Relaxed structures: Pna21 CdP2(100) on P3121 GeO2(10-10)

1 cell of CdP2(100) on 1 of GeO2(10-10), with [001] along [1-210]; the film is strained by +4.6% and −4.7% in the plane and +0.2% along its normal. The learned potential PET-MAD placed the film on the substrate, for up to three pairs of terminations. DFT then relaxed up to 6 Å on each side of the interface, with the rest of the substrate held and the rest of the film rigid, and the same atoms of each slab alone.

The interface (8 Cd, 15 Ge, 30 O and 16 P atoms), relaxed in r2SCAN+rVV10:
69
Lattice="4.9275 0 0 0 5.6507 0 0 0 53.76" pbc="T T F"
O 3.451 0.461 7.309
O 3.996 3.271 7.271
Ge 4.15 1.807 8.206
Ge 3.368 4.598 8.204
O 0.873 1.37 8.556
O 1.722 4.316 8.686
Ge 0.918 5.572 9.572
O 4.224 4.963 9.731
O 3.463 2.228 9.75
O 1.615 0.395 11.08
Ge 2.657 1.8 11.227
O 1.709 3.216 11.576
O 3.76 1.395 12.531
O 4.369 4.255 12.883
Ge 1.1 3.767 13.117
Ge 3.564 0 13.574
O 1.905 5.162 13.808
O 1.296 2.372 14.16
O 4.19 0.488 15.127
Ge 0.264 1.884 15.479
O 4.19 3.279 15.831
O 1.296 1.395 16.799
O 1.905 4.255 17.15
Ge 3.564 3.767 17.384
Ge 1.1 0 17.841
O 4.369 5.162 18.075
O 3.76 2.372 18.427
O 1.726 0.488 19.395
Ge 2.727 1.884 19.746
O 1.726 3.279 20.098
O 3.76 1.395 21.066
O 4.369 4.255 21.418
Ge 1.1 3.767 21.652
Ge 3.575 0.004 22.102
O 1.92 5.159 22.334
O 1.274 2.402 22.721
O 4.263 0.429 23.635
Ge 0.4 1.744 24.079
O 4.309 3.009 24.747
O 1.633 1.167 25.148
Ge 3.8 3.887 26.13
O 2.078 4.113 26.109
O 4.528 5.436 26.4
Ge 1.371 0.092 26.533
O 4.374 3.048 27.671
Cd 2 0.814 28.828
P 3.741 2.648 29.07
P 2.925 4.417 30.124
P 0.364 1.924 30.431
P 1.453 3.505 31.461
Cd 4.655 5.392 31.761
Cd 2.202 2.593 33.719
P 3.889 0.637 34.008
P 2.9 4.717 35.113
P 0.44 1.587 35.326
P 1.425 0.018 36.436
Cd 4.666 3.708 36.719
Cd 2.202 0.893 38.695
P 3.893 2.846 38.981
P 2.899 4.418 40.081
P 0.434 1.895 40.303
P 1.428 3.467 41.404
Cd 4.663 5.424 41.688
Cd 2.213 2.563 43.63
P 3.922 0.683 43.928
P 2.846 4.761 44.948
P 0.507 1.513 45.305
Cd 4.858 3.815 46.164
P 1.605 0.069 46.512

The strained slab of Pna21 CdP2(100) alone (8 Cd and 16 P atoms), relaxed in r2SCAN+rVV10:
24
Lattice="4.9275 0 0 0 5.6507 0 0 0 30.72" pbc="T T F"
P 4.027 2.923 6.526
Cd 2.375 1.008 6.866
P 2.932 4.359 7.745
P 0.349 1.947 8.085
P 1.427 3.508 9.125
Cd 4.636 5.399 9.412
Cd 2.17 2.599 11.373
P 3.857 0.643 11.663
P 2.868 4.723 12.768
P 0.408 1.593 12.981
P 1.394 0.023 14.091
Cd 4.634 3.713 14.374
Cd 2.17 0.899 16.349
P 3.861 2.852 16.635
P 2.867 4.424 17.735
P 0.402 1.9 17.958
P 1.396 3.473 19.058
Cd 4.632 5.429 19.342
Cd 2.181 2.569 21.285
P 3.891 0.689 21.582
P 2.814 4.767 22.603
P 0.475 1.519 22.96
Cd 4.827 3.821 23.819
P 1.573 0.075 24.166

The interface (8 Cd, 15 Ge, 30 O and 16 P atoms), relaxed in r2SCAN+rVV10:
69
Lattice="4.9275 0 0 0 5.6507 0 0 0 53.76" pbc="T T F"
O 1.282 1.756 7.116
O 1.879 4.441 7.52
Ge 1.12 0.377 7.997
Ge 3.36 4.082 8.257
O 4.401 5.41 8.37
O 3.791 2.586 8.95
O 1.827 0.457 9.674
Ge 2.71 1.862 10.168
O 1.727 3.269 10.532
O 3.753 1.383 11.478
O 4.374 4.265 11.835
Ge 1.099 3.767 12.083
Ge 3.564 0 12.533
O 1.905 5.162 12.767
O 1.296 2.372 13.119
O 4.19 0.488 14.087
Ge 0.264 1.884 14.438
O 4.19 3.279 14.79
O 1.296 1.395 15.758
O 1.905 4.255 16.11
Ge 3.564 3.767 16.344
Ge 1.1 0 16.8
O 4.369 5.162 17.035
O 3.76 2.372 17.386
O 1.726 0.488 18.354
Ge 2.727 1.884 18.706
O 1.726 3.279 19.058
O 3.76 1.395 20.025
O 4.369 4.255 20.377
Ge 1.1 3.767 20.611
Ge 3.564 0 21.068
O 1.905 5.162 21.302
O 1.296 2.372 21.654
O 4.168 0.507 22.622
Ge 0.277 1.871 22.974
O 4.28 3.308 23.366
O 1.352 1.313 24.226
O 2.012 4.233 24.791
Ge 3.658 3.691 24.954
Ge 1.185 0.011 25.367
O 4.498 5.049 25.712
O 3.854 2.204 25.827
O 1.708 0.631 26.922
Ge 3.252 1.534 27.366
O 2.459 3.161 27.908
Cd 0.107 0.163 28.808
P 1.84 3.789 29.224
P 0.998 2.092 30.339
P 3.413 4.601 30.528
P 4.428 3.026 31.629
Cd 2.754 1.079 31.912
Cd 0.309 3.892 33.877
P 1.996 0.197 34.167
P 1.007 1.768 35.272
P 3.474 4.897 35.485
P 4.46 0.816 36.595
Cd 2.773 2.777 36.878
Cd 0.309 5.592 38.853
P 2 3.639 39.139
P 1.006 2.067 40.24
P 3.469 4.59 40.462
P 4.463 3.018 41.562
Cd 2.771 1.061 41.846
Cd 0.32 3.922 43.789
P 2.03 0.151 44.086
P 0.953 1.723 45.107
P 3.542 4.972 45.464
Cd 2.966 2.67 46.323
P 4.639 0.765 46.67
